Relaxed structures from a DFT study of the reaction O-H* + MoO2Cl2 → O-MoO2Cl* + HCl (first ligand exchange) on hydroxylated β-Ga2O3(010), with 5.8 terminal OH and 5.8 bridging OH per nm²

They can include metastable forms and reference structures, such as a clean host or a free molecule. Learned potentials proposed many of the starting structures, and made any amorphous part.

A slab (Cl2Ga48H32MoO90), relaxed in r2SCAN+rVV10 with the first 64 atoms held:
173
Lattice="11.595 0 0 -2.9132 11.8541 0 0 0 27.5" pbc="T T F"
H 0.086 2.013 6
H 5.876 2.017 6.003
H 3.481 5.823 6.08
H 9.279 5.826 6.08
H 0.776 6.104 6.14
H 6.575 6.106 6.142
H 3.143 9.469 6.338
H 8.938 9.467 6.337
O 2.661 6.245 6.365
O 8.458 6.245 6.366
O -0.102 5.953 6.536
O 5.697 5.956 6.537
O 2.764 10.25 6.752
O 8.56 10.249 6.751
O -0.211 1.915 6.909
O 5.583 1.913 6.912
H -0.789 7.461 7.334
H 5.008 7.463 7.335
H 4.661 0.448 7.402
H 10.461 0.448 7.402
H -1.98 11.414 7.382
H 3.818 11.414 7.382
H 4.384 3.201 7.571
H 10.173 3.206 7.567
Ga 0.117 4.928 8.009
Ga 5.914 4.929 8.009
Ga 2.827 6.977 7.999
Ga 8.624 6.977 8
O 1.466 0.061 8.066
O 7.263 0.061 8.067
O -1.32 7.886 8.054
O 4.477 7.888 8.054
O 1.3 11.826 8.139
O 7.098 11.827 8.137
O 1.547 3.789 8.156
O 7.344 3.789 8.156
O 4.306 3.982 8.152
O 10.102 3.982 8.155
O 1.374 8.075 8.207
O 7.172 8.075 8.207
Ga 1.709 9.922 8.244
Ga 7.506 9.922 8.243
Ga 1.116 1.959 8.26
Ga 6.912 1.959 8.261
Ga 2.921 4.041 9.534
Ga 8.717 4.042 9.535
Ga 4.236 1.048 9.645
Ga 10.034 1.049 9.644
O 2.686 2.036 9.598
O 8.483 2.036 9.598
O 0.06 5.902 9.586
O 5.857 5.903 9.587
O 2.857 5.961 9.554
O 8.654 5.961 9.555
Ga -0.029 7.827 9.558
Ga 5.768 7.827 9.558
O 0.17 9.835 9.603
O 5.967 9.835 9.604
Ga -1.381 10.825 9.586
Ga 4.416 10.825 9.586
O 2.834 9.941 9.747
O 8.632 9.941 9.747
O 0.026 1.931 9.768
O 5.823 1.93 9.769
O 9.949 3.974 11.047
O -1.291 7.889 11.037
O 4.51 7.876 11.044
O 7.34 3.844 11.13
O 1.54 3.851 11.138
O 4.149 3.988 11.053
Ga -0.037 4.84 11.075
Ga 5.765 4.846 11.083
Ga 2.899 7.004 11.07
Ga 8.7 7.01 11.063
O 1.329 8.017 11.134
O 7.129 8.01 11.143
O 10.073 0.046 11.189
O 4.27 0.051 11.188
Ga 1.326 1.876 11.223
Ga 7.128 1.869 11.212
Ga 1.544 9.995 11.205
Ga 7.345 9.989 11.217
O -1.405 11.82 11.154
O 4.398 11.814 11.153
Ga 8.783 4.04 12.561
Ga 2.984 4.059 12.574
O 0.038 5.905 12.577
O 5.854 5.888 12.6
O 2.807 5.974 12.592
O 8.621 5.957 12.57
Ga -0.123 7.822 12.56
Ga 5.677 7.805 12.574
Ga 10.159 1.047 12.739
Ga 4.345 1.074 12.724
O 5.968 1.921 12.738
O 8.582 2.046 12.656
O 2.771 2.072 12.658
O 0.085 9.815 12.65
O 5.897 9.79 12.653
O 2.702 9.945 12.731
O 8.501 9.944 12.746
Ga -1.489 10.821 12.709
Ga 4.325 10.793 12.695
O 0.169 1.923 12.752
O 4.262 4.007 14.018
O 10.09 4.013 14.012
O -1.428 7.848 14.007
O 4.401 7.854 14.015
O 7.445 3.912 14.14
Ga 0.07 4.923 14.115
Ga 5.861 4.867 14.133
Ga 8.591 6.939 14.11
Ga 2.801 6.997 14.126
O 1.218 7.95 14.134
Ga 7.229 1.884 14.219
O 1.607 3.919 14.195
O 7.056 7.944 14.192
Ga 1.439 9.976 14.214
O 4.384 11.807 14.243
O 10.097 0.012 14.272
O 4.286 0.054 14.263
Ga 1.415 1.921 14.262
Ga 7.253 9.941 14.259
O -1.427 11.85 14.25
Ga 8.979 3.978 15.51
Ga -0.317 7.885 15.505
O 5.869 2.058 15.617
O 8.577 2.147 15.61
O 2.8 2.176 15.623
Ga 3.187 4.034 15.564
O 2.801 5.938 15.642
O 5.864 5.929 15.646
O 8.62 5.868 15.648
Ga 5.474 7.833 15.562
O 0.09 9.713 15.606
O 5.866 9.687 15.619
O 2.799 9.799 15.608
O 0.046 1.935 15.711
O 0.046 5.996 15.651
O 8.624 9.925 15.703
Ga 10.009 1.012 15.819
Ga 4.278 1.107 15.783
Ga -1.342 10.849 15.797
Ga 4.388 10.757 15.765
H -0.088 2.763 16.217
H 8.756 9.101 16.215
H -0.411 5.493 16.367
H 5.361 5.459 16.373
H 3.304 6.412 16.367
H 9.075 6.374 16.364
H 6.296 2.127 16.495
H 2.381 9.724 16.491
O 10.3 4.051 16.862
O -1.634 7.813 16.861
O 4.259 4.332 17.019
O 4.401 7.533 17.016
O 4.382 0.24 17.373
O 9.808 0.203 17.413
H 1.302 0.673 17.414
O 4.267 11.63 17.352
O -1.152 11.68 17.384
H 7.388 11.232 17.481
H 3.448 0.026 17.63
H 4.549 3.608 17.586
H 4.103 8.256 17.58
H 5.196 11.839 17.625
H 10.021 3.846 17.759
H -1.349 8.018 17.757
Cl 6.277 2.326 18.684
Cl 2.373 9.524 18.667
Mo 2.87 11.852 19.111
O 4.481 0.249 20.142
O 4.181 11.587 20.127

A slab (Cl2Ga48H32MoO90), relaxed in r2SCAN+rVV10 with the first 64 atoms held:
173
Lattice="11.595 0 0 -2.9132 11.8541 0 0 0 27.5" pbc="T T F"
H 0.086 2.013 6
H 5.876 2.017 6.003
H 3.481 5.823 6.08
H 9.279 5.826 6.08
H 0.776 6.104 6.14
H 6.575 6.106 6.142
H 3.143 9.469 6.338
H 8.938 9.467 6.337
O 2.661 6.245 6.365
O 8.458 6.245 6.366
O -0.102 5.953 6.536
O 5.697 5.956 6.537
O 2.764 10.25 6.752
O 8.56 10.249 6.751
O -0.211 1.915 6.909
O 5.583 1.913 6.912
H -0.789 7.461 7.334
H 5.008 7.463 7.335
H 4.661 0.448 7.402
H 10.461 0.448 7.402
H -1.98 11.414 7.382
H 3.818 11.414 7.382
H 4.384 3.201 7.571
H 10.173 3.206 7.567
Ga 0.117 4.928 8.009
Ga 5.914 4.929 8.009
Ga 2.827 6.977 7.999
Ga 8.624 6.977 8
O 1.466 0.061 8.066
O 7.263 0.061 8.067
O -1.32 7.886 8.054
O 4.477 7.888 8.054
O 1.3 11.826 8.139
O 7.098 11.827 8.137
O 1.547 3.789 8.156
O 7.344 3.789 8.156
O 4.306 3.982 8.152
O 10.102 3.982 8.155
O 1.374 8.075 8.207
O 7.172 8.075 8.207
Ga 1.709 9.922 8.244
Ga 7.506 9.922 8.243
Ga 1.116 1.959 8.26
Ga 6.912 1.959 8.261
Ga 2.921 4.041 9.534
Ga 8.717 4.042 9.535
Ga 4.236 1.048 9.645
Ga 10.034 1.049 9.644
O 2.686 2.036 9.598
O 8.483 2.036 9.598
O 0.06 5.902 9.586
O 5.857 5.903 9.587
O 2.857 5.961 9.554
O 8.654 5.961 9.555
Ga -0.029 7.827 9.558
Ga 5.768 7.827 9.558
O 0.17 9.835 9.603
O 5.967 9.835 9.604
Ga -1.381 10.825 9.586
Ga 4.416 10.825 9.586
O 2.834 9.941 9.747
O 8.632 9.941 9.747
O 0.026 1.931 9.768
O 5.823 1.93 9.769
O 9.947 3.976 11.049
O -1.291 7.887 11.042
O 4.51 7.875 11.044
O 1.542 3.85 11.137
O 7.34 3.847 11.131
O 4.149 3.985 11.052
Ga -0.036 4.838 11.069
Ga 5.763 4.845 11.081
Ga 2.898 7.003 11.072
Ga 8.701 7.003 11.074
O 1.328 8.016 11.137
O 7.131 8.009 11.142
O 4.272 0.047 11.187
O 10.076 0.045 11.187
Ga 1.33 1.877 11.22
Ga 7.128 1.871 11.213
Ga 1.545 9.99 11.207
Ga 7.345 9.987 11.213
O -1.404 11.821 11.15
O 4.398 11.815 11.152
Ga 8.781 4.048 12.564
Ga 2.99 4.056 12.576
O 0.04 5.902 12.569
O 5.853 5.884 12.597
O 2.81 5.973 12.596
O 8.627 5.965 12.594
Ga -0.127 7.819 12.571
Ga 5.682 7.801 12.573
O 5.898 9.794 12.646
Ga 4.351 1.065 12.725
Ga 10.157 1.057 12.73
O 0.172 1.924 12.749
O 5.969 1.921 12.74
O 8.577 2.049 12.652
O 2.777 2.062 12.656
O 0.085 9.814 12.65
O 2.697 9.947 12.737
O 8.504 9.945 12.748
Ga -1.485 10.822 12.702
Ga 4.322 10.792 12.691
O 4.272 3.995 14.017
O 10.093 3.989 14.006
O -1.419 7.861 14.027
O 4.405 7.858 14.016
O 7.452 3.912 14.149
Ga 0.078 4.892 14.086
Ga 5.867 4.864 14.13
Ga 2.805 6.999 14.129
Ga 8.602 6.955 14.144
O 1.225 7.957 14.143
Ga 7.236 1.884 14.22
O 1.627 3.903 14.179
O 7.053 7.944 14.176
Ga 7.248 9.946 14.236
Ga 1.42 9.968 14.221
O -1.432 11.844 14.246
O 4.373 11.806 14.24
O 4.278 0.047 14.267
O 10.075 0.029 14.261
Ga 1.431 1.914 14.25
Ga 8.99 3.993 15.512
Ga -0.303 7.854 15.539
O 5.876 2.043 15.618
O 8.584 2.148 15.62
O 2.805 2.167 15.636
Ga 3.2 4.029 15.563
O 2.824 5.931 15.638
O 5.883 5.927 15.641
O 0.091 5.958 15.597
Ga 5.498 7.831 15.554
O 0.051 9.703 15.613
O 5.867 9.694 15.601
O 2.781 9.812 15.623
O 0.066 1.956 15.719
O 8.652 5.883 15.679
Ga 10.032 1.038 15.801
Ga 4.284 1.095 15.786
O 8.569 9.914 15.752
Ga 4.381 10.747 15.75
Ga -1.383 10.829 15.792
H -0.091 2.791 16.213
H -0.342 5.479 16.339
H 5.384 5.461 16.371
H 3.323 6.403 16.365
H 9.165 6.388 16.375
H 6.299 2.132 16.497
H 2.372 9.731 16.509
H 8.015 10.259 16.483
O 10.328 4.007 16.852
O 4.275 4.324 17.016
O -1.353 7.502 17.021
O 4.424 7.536 17.008
H 1.489 0.833 17.176
O 4.326 11.616 17.348
O -1.195 11.762 17.332
O 7.073 11.827 17.279
O 4.414 0.234 17.384
H 4.56 3.602 17.588
H -1.614 8.241 17.575
H 4.146 8.256 17.586
H 5.252 11.742 17.646
H 0.579 11.849 17.644
H 10.037 4.007 17.768
H 10.588 0.256 17.975
Cl 6.315 2.335 18.666
Cl 2.431 9.546 18.709
Mo 5.841 0.009 19.121
O 4.269 11.627 20.106
O 4.565 0.273 20.18

A slab (Cl2Ga48H32MoO90), relaxed in r2SCAN+rVV10 with the first 64 atoms held:
173
Lattice="11.595 0 0 -2.9132 11.8541 0 0 0 27.5" pbc="T T F"
H 0.086 2.013 6
H 5.876 2.017 6.003
H 3.481 5.823 6.08
H 9.279 5.826 6.08
H 0.776 6.104 6.14
H 6.575 6.106 6.142
H 3.143 9.469 6.338
H 8.938 9.467 6.337
O 2.661 6.245 6.365
O 8.458 6.245 6.366
O -0.102 5.953 6.536
O 5.697 5.956 6.537
O 2.764 10.25 6.752
O 8.56 10.249 6.751
O -0.211 1.915 6.909
O 5.583 1.913 6.912
H -0.789 7.461 7.334
H 5.008 7.463 7.335
H 4.661 0.448 7.402
H 10.461 0.448 7.402
H -1.98 11.414 7.382
H 3.818 11.414 7.382
H 4.384 3.201 7.571
H 10.173 3.206 7.567
Ga 0.117 4.928 8.009
Ga 5.914 4.929 8.009
Ga 2.827 6.977 7.999
Ga 8.624 6.977 8
O 1.466 0.061 8.066
O 7.263 0.061 8.067
O -1.32 7.886 8.054
O 4.477 7.888 8.054
O 1.3 11.826 8.139
O 7.098 11.827 8.137
O 1.547 3.789 8.156
O 7.344 3.789 8.156
O 4.306 3.982 8.152
O 10.102 3.982 8.155
O 1.374 8.075 8.207
O 7.172 8.075 8.207
Ga 1.709 9.922 8.244
Ga 7.506 9.922 8.243
Ga 1.116 1.959 8.26
Ga 6.912 1.959 8.261
Ga 2.921 4.041 9.534
Ga 8.717 4.042 9.535
Ga 4.236 1.048 9.645
Ga 10.034 1.049 9.644
O 2.686 2.036 9.598
O 8.483 2.036 9.598
O 0.06 5.902 9.586
O 5.857 5.903 9.587
O 2.857 5.961 9.554
O 8.654 5.961 9.555
Ga -0.029 7.827 9.558
Ga 5.768 7.827 9.558
O 0.17 9.835 9.603
O 5.967 9.835 9.604
Ga -1.381 10.825 9.586
Ga 4.416 10.825 9.586
O 2.834 9.941 9.747
O 8.632 9.941 9.747
O 0.026 1.931 9.768
O 5.823 1.93 9.769
O 4.149 3.98 11.047
O 9.947 3.978 11.05
O -1.292 7.879 11.044
O 4.508 7.881 11.042
O 1.542 3.845 11.133
O 7.342 3.849 11.134
Ga -0.034 4.836 11.068
Ga 5.762 4.837 11.069
Ga 2.899 7.003 11.076
Ga 8.697 7 11.079
O 1.328 8.011 11.138
O 7.131 8.015 11.143
O 4.399 11.817 11.15
O 4.273 0.045 11.187
O 10.072 0.048 11.188
Ga 1.331 1.869 11.22
Ga 7.13 1.872 11.21
Ga 1.545 9.988 11.208
Ga 7.349 9.992 11.216
O -1.4 11.814 11.156
Ga 2.984 4.047 12.565
Ga 8.786 4.05 12.567
O 0.038 5.892 12.572
O 5.86 5.9 12.567
O 2.814 5.964 12.596
O 8.617 5.966 12.606
Ga -0.126 7.811 12.572
Ga 5.677 7.816 12.57
Ga 4.355 1.06 12.729
Ga 10.154 1.061 12.733
O 0.176 1.916 12.745
O 5.965 1.928 12.725
O 2.78 2.056 12.66
O 8.575 2.058 12.659
O 0.09 9.801 12.651
O 5.89 9.801 12.654
O 2.701 9.942 12.735
Ga -1.477 10.817 12.713
Ga 4.316 10.804 12.693
O 8.504 9.952 12.751
O 4.293 4.012 13.995
O 10.085 3.984 14.013
O 4.4 7.836 14.018
O -1.41 7.851 14.032
Ga 0.077 4.879 14.089
Ga 5.882 4.894 14.09
Ga 2.809 6.958 14.149
Ga 7.213 1.903 14.22
O 1.64 3.908 14.163
O 7.443 3.906 14.171
Ga 8.598 6.967 14.155
O 1.241 7.93 14.153
O 7.049 7.966 14.175
Ga 1.436 9.95 14.225
Ga 7.241 9.961 14.242
O 4.356 11.831 14.233
O 4.279 0.031 14.266
O 10.059 0.035 14.261
Ga 1.42 1.902 14.258
O -1.425 11.828 14.268
Ga 3.226 4.01 15.529
Ga 9 3.986 15.53
Ga -0.284 7.839 15.541
O 0.034 1.968 15.648
O 5.829 2.009 15.605
O 2.788 2.176 15.635
O 0.111 5.938 15.606
O 5.936 5.965 15.593
Ga 5.491 7.857 15.55
O 0.065 9.689 15.591
O 5.838 9.713 15.627
O 2.806 9.8 15.618
O 8.561 2.137 15.662
O 2.873 5.889 15.686
O 8.668 5.883 15.682
O 8.542 9.904 15.743
Ga 10.027 1.026 15.823
Ga 4.24 1.069 15.787
Ga -1.394 10.78 15.799
Ga 4.37 10.793 15.765
H -0.035 2.747 16.233
H 5.709 2.82 16.154
H -0.334 5.463 16.345
H 5.511 5.483 16.342
H 3.416 6.4 16.376
H 9.179 6.388 16.379
H 2.423 9.717 16.522
H 8.017 10.296 16.48
O 4.606 4.04 16.809
H 7.35 0.972 16.914
O 10.321 4.011 16.875
O -1.336 7.504 17.023
O 4.446 7.464 17.012
O 7.212 0.056 17.211
O 10.273 0.003 17.292
O 4.316 0.176 17.38
O -1.148 11.505 17.43
H 4.102 8.177 17.569
H -1.579 8.252 17.575
H 4.476 3.749 17.718
H 0.475 11.785 17.652
H 1.009 0.148 17.763
H 10.027 4.004 17.79
H 6.561 11.739 17.821
O 5.948 1.976 18.578
Cl 2.739 9.671 18.612
Mo 5.735 0.334 18.986
O 4.489 0.333 20.107
Cl 4.67 11.845 20.309

A slab (Cl2Ga48H32MoO90), relaxed in r2SCAN+rVV10 with the first 64 atoms held:
173
Lattice="11.595 0 0 -2.9132 11.8541 0 0 0 27.5" pbc="T T F"
H 0.086 2.013 6
H 5.876 2.017 6.003
H 3.481 5.823 6.08
H 9.279 5.826 6.08
H 0.776 6.104 6.14
H 6.575 6.106 6.142
H 3.143 9.469 6.338
H 8.938 9.467 6.337
O 2.661 6.245 6.366
O 8.458 6.245 6.366
O -0.102 5.953 6.536
O 5.697 5.956 6.538
O 2.764 10.25 6.752
O 8.56 10.249 6.75
O -0.211 1.915 6.909
O 5.583 1.913 6.912
H -0.789 7.461 7.334
H 5.008 7.463 7.335
H 4.661 0.448 7.402
H 10.461 0.448 7.402
H -1.98 11.414 7.382
H 3.818 11.414 7.382
H 4.384 3.201 7.571
H 10.173 3.206 7.567
Ga 0.117 4.928 8.009
Ga 5.914 4.929 8.009
Ga 2.827 6.977 7.999
Ga 8.624 6.977 8
O 1.466 0.061 8.066
O 7.262 0.062 8.067
O -1.32 7.886 8.054
O 4.476 7.888 8.054
O 1.3 11.826 8.138
O 7.098 11.827 8.137
O 1.547 3.789 8.156
O 7.344 3.789 8.156
O 4.306 3.982 8.152
O 10.102 3.982 8.155
O 1.374 8.075 8.206
O 7.172 8.075 8.206
Ga 1.709 9.922 8.244
Ga 7.506 9.922 8.244
Ga 1.116 1.959 8.26
Ga 6.912 1.959 8.261
Ga 2.921 4.041 9.534
Ga 8.717 4.042 9.535
Ga 4.236 1.048 9.644
Ga 10.034 1.049 9.644
O 2.686 2.036 9.598
O 8.483 2.036 9.598
O 0.06 5.902 9.586
O 5.857 5.903 9.587
O 2.857 5.961 9.554
O 8.654 5.961 9.554
Ga -0.03 7.827 9.558
Ga 5.768 7.827 9.558
O 0.17 9.834 9.603
O 5.967 9.835 9.604
Ga -1.381 10.825 9.586
Ga 4.416 10.825 9.586
O 2.834 9.941 9.747
O 8.632 9.941 9.747
O 0.026 1.931 9.768
O 5.823 1.93 9.769
O 4.149 3.98 11.046
O 9.947 3.979 11.05
O -1.292 7.878 11.044
O 4.507 7.882 11.041
O 1.542 3.846 11.133
O 7.341 3.848 11.135
Ga -0.034 4.836 11.068
Ga 5.762 4.837 11.069
Ga 2.898 7.004 11.074
Ga 8.697 6.998 11.079
O 1.327 8.013 11.138
O 7.131 8.014 11.142
O 4.4 11.817 11.15
O 4.274 0.049 11.192
O 10.073 0.048 11.188
Ga 1.332 1.868 11.22
Ga 7.128 1.871 11.212
Ga 1.544 9.991 11.207
Ga 7.349 9.991 11.214
O -1.401 11.814 11.155
Ga 2.984 4.048 12.562
Ga 8.786 4.047 12.568
O 0.037 5.892 12.572
O 5.86 5.9 12.567
O 2.815 5.967 12.594
O 8.618 5.964 12.606
Ga -0.126 7.81 12.572
Ga 5.677 7.815 12.568
O 0.089 9.803 12.65
Ga 4.354 1.059 12.742
Ga 10.155 1.061 12.732
O 0.177 1.916 12.744
O 5.967 1.922 12.73
O 2.779 2.055 12.658
O 8.575 2.057 12.659
O 5.891 9.8 12.654
O 2.701 9.946 12.734
O 8.504 9.947 12.748
Ga -1.479 10.816 12.712
Ga 4.318 10.804 12.692
O 4.291 4.011 13.989
O 10.084 3.985 14.014
O 4.402 7.839 14.019
O -1.41 7.853 14.032
Ga 0.075 4.879 14.09
Ga 5.881 4.89 14.088
Ga 2.808 6.966 14.142
O 1.238 7.934 14.15
Ga 7.214 1.901 14.226
O 1.638 3.909 14.161
O 7.441 3.903 14.173
Ga 8.601 6.964 14.155
O 7.052 7.963 14.175
Ga 1.429 9.957 14.218
Ga 7.248 9.959 14.241
O 4.359 11.827 14.237
O 4.281 0.034 14.283
O 10.062 0.032 14.257
Ga 1.424 1.897 14.256
O -1.424 11.824 14.266
Ga 3.215 4.007 15.516
Ga 8.999 3.981 15.533
Ga -0.287 7.843 15.541
Ga 5.502 7.851 15.545
O 0.034 1.968 15.643
O 5.836 1.993 15.614
O 2.79 2.172 15.625
O 0.106 5.94 15.606
O 5.932 5.958 15.593
O 0.07 9.693 15.598
O 5.844 9.709 15.627
O 2.806 9.794 15.61
O 8.563 2.131 15.657
O 2.863 5.895 15.676
O 8.666 5.881 15.682
O 8.551 9.899 15.738
Ga 10.029 1.026 15.817
Ga 4.238 1.059 15.824
Ga -1.388 10.788 15.807
Ga 4.374 10.783 15.755
H -0.027 2.742 16.234
H 5.738 2.801 16.165
H -0.338 5.466 16.346
H 5.495 5.476 16.336
H 3.405 6.389 16.368
H 9.177 6.382 16.38
H 2.391 9.718 16.495
H 8.025 10.288 16.474
O 4.576 4.063 16.805
O 10.317 4.011 16.878
H 7.285 0.895 17.025
O -1.335 7.507 17.025
O 4.466 7.467 17.017
O 10.27 0.002 17.286
O 4.291 11.812 17.273
O 4.337 0.253 17.45
O -1.179 11.536 17.429
H 4.136 8.179 17.58
H -1.587 8.259 17.568
H 3.414 0.028 17.72
H 0.945 0.139 17.745
H 4.425 3.789 17.715
H 10.017 3.991 17.791
H 6.547 11.718 17.794
Cl 2.553 9.532 18.598
Cl 6.287 2.309 18.849
Mo 5.825 0.002 19.16
O 4.239 11.519 20.134
O 4.537 0.142 20.225

A slab (ClGa48H31MoO90), relaxed in r2SCAN+rVV10 with the first 64 atoms held:
171
Lattice="11.595 0 0 -2.9132 11.8541 0 0 0 27.5" pbc="T T F"
H 0.086 2.013 6
H 5.876 2.017 6.003
H 3.481 5.823 6.08
H 9.279 5.826 6.08
H 0.776 6.104 6.14
H 6.575 6.106 6.142
H 3.143 9.469 6.338
H 8.938 9.467 6.337
O 2.661 6.245 6.365
O 8.458 6.245 6.366
O -0.102 5.953 6.536
O 5.697 5.956 6.537
O 2.764 10.25 6.752
O 8.56 10.249 6.751
O -0.211 1.915 6.909
O 5.583 1.913 6.912
H -0.789 7.461 7.334
H 5.008 7.463 7.335
H 4.661 0.448 7.402
H 10.461 0.448 7.402
H -1.98 11.414 7.382
H 3.818 11.414 7.382
H 4.384 3.201 7.571
H 10.173 3.206 7.567
Ga 0.117 4.928 8.009
Ga 5.914 4.929 8.009
Ga 2.827 6.977 7.999
Ga 8.624 6.977 8
O 1.466 0.061 8.066
O 7.263 0.061 8.067
O -1.32 7.886 8.054
O 4.477 7.888 8.054
O 1.3 11.826 8.139
O 7.098 11.827 8.137
O 1.547 3.789 8.156
O 7.344 3.789 8.156
O 4.306 3.982 8.152
O 10.102 3.982 8.155
O 1.374 8.075 8.207
O 7.172 8.075 8.207
Ga 1.709 9.922 8.244
Ga 7.506 9.922 8.243
Ga 1.116 1.959 8.26
Ga 6.912 1.959 8.261
Ga 2.921 4.041 9.534
Ga 8.717 4.042 9.535
Ga 4.236 1.048 9.645
Ga 10.034 1.049 9.644
O 2.686 2.036 9.598
O 8.483 2.036 9.598
O 0.06 5.902 9.586
O 5.857 5.903 9.587
O 2.857 5.961 9.554
O 8.654 5.961 9.555
Ga -0.029 7.827 9.558
Ga 5.768 7.827 9.558
O 0.17 9.835 9.603
O 5.967 9.835 9.604
Ga -1.381 10.825 9.586
Ga 4.416 10.825 9.586
O 2.834 9.941 9.747
O 8.632 9.941 9.747
O 0.026 1.931 9.768
O 5.823 1.93 9.769
O 4.147 3.979 11.048
O 9.951 3.977 11.049
O -1.287 7.877 11.039
O 1.541 3.848 11.13
O 7.339 3.847 11.134
Ga -0.033 4.841 11.074
Ga 5.76 4.838 11.066
Ga 2.909 7 11.077
Ga 8.692 7.013 11.059
O 4.51 7.885 11.051
O 1.337 8.011 11.139
O 7.125 8.016 11.138
O 4.276 0.047 11.188
O 10.07 0.051 11.19
Ga 1.328 1.867 11.217
Ga 7.125 1.868 11.222
Ga 1.552 9.993 11.217
Ga 7.34 9.991 11.208
O -1.402 11.812 11.157
O 4.391 11.815 11.156
Ga 8.784 4.045 12.556
Ga 2.975 4.051 12.561
O 0.056 5.889 12.587
O 5.845 5.899 12.564
O 2.831 5.974 12.605
O 8.62 5.962 12.572
Ga -0.1 7.808 12.551
Ga 5.658 7.822 12.601
O 5.883 9.817 12.643
Ga 4.351 1.065 12.732
Ga 10.144 1.059 12.738
O 0.161 1.929 12.745
O 5.97 1.918 12.746
O 2.767 2.052 12.65
O 8.574 2.064 12.661
O 0.098 9.794 12.653
O 8.494 9.946 12.735
Ga -1.479 10.797 12.707
Ga 4.312 10.817 12.715
O 2.706 9.938 12.755
O 4.279 3.976 13.995
O 10.079 4.012 14.029
O -1.387 7.838 13.994
O 1.639 3.91 14.147
Ga 0.082 4.878 14.114
Ga 5.854 4.881 14.072
Ga 8.589 7.027 14.067
O 4.42 7.856 14.081
O 7.025 7.959 14.131
Ga 1.414 1.887 14.228
O 7.415 3.893 14.17
Ga 2.841 6.97 14.16
O 1.261 7.94 14.18
Ga 1.449 9.963 14.248
Ga 7.208 9.979 14.22
O 4.262 0.037 14.255
O 10.08 0.052 14.28
Ga 7.21 1.884 14.264
O -1.433 11.808 14.257
O 4.368 11.83 14.264
Ga 3.192 3.996 15.513
Ga 8.934 4.001 15.487
Ga -0.289 7.841 15.491
O 2.761 2.158 15.627
O 8.62 2.172 15.631
O 0.069 5.938 15.648
O 5.847 5.924 15.582
O 8.631 5.948 15.576
Ga 5.575 7.853 15.648
O 0.046 9.683 15.617
O 5.846 9.72 15.588
O 8.606 9.784 15.582
O 5.835 1.947 15.667
O 0.072 2.044 15.695
O 2.826 5.875 15.68
Ga 4.204 1.037 15.817
Ga 10.058 1.043 15.849
O 2.732 9.932 15.762
Ga -1.422 10.779 15.806
Ga 4.4 10.81 15.822
H 5.769 2.733 16.245
H 5.435 5.41 16.319
H -0.466 5.529 16.36
H 3.362 6.403 16.361
H 8.197 9.452 16.397
H 0.621 1.817 16.465
H 2.193 10.347 16.478
O 4.524 3.998 16.846
O 4.336 7.494 16.995
O -1.407 7.632 17.018
O 9.771 4.531 17.125
O 7.318 7.76 17.102
O -1.437 11.704 17.349
O 1.44 11.849 17.282
O 10.29 0.248 17.437
Mo 8.325 6.393 17.441
O 4.606 11.575 17.433
H 3.969 8.254 17.453
H 6.743 0.221 17.708
H -2.347 11.738 17.695
H 0.571 11.743 17.702
H 9.833 3.882 17.834
H 4.281 4.1 17.769
H -1.089 8.042 17.829
H 6.504 11.836 17.776
O 7.236 5.189 17.9
Cl 9.215 6.707 19.564
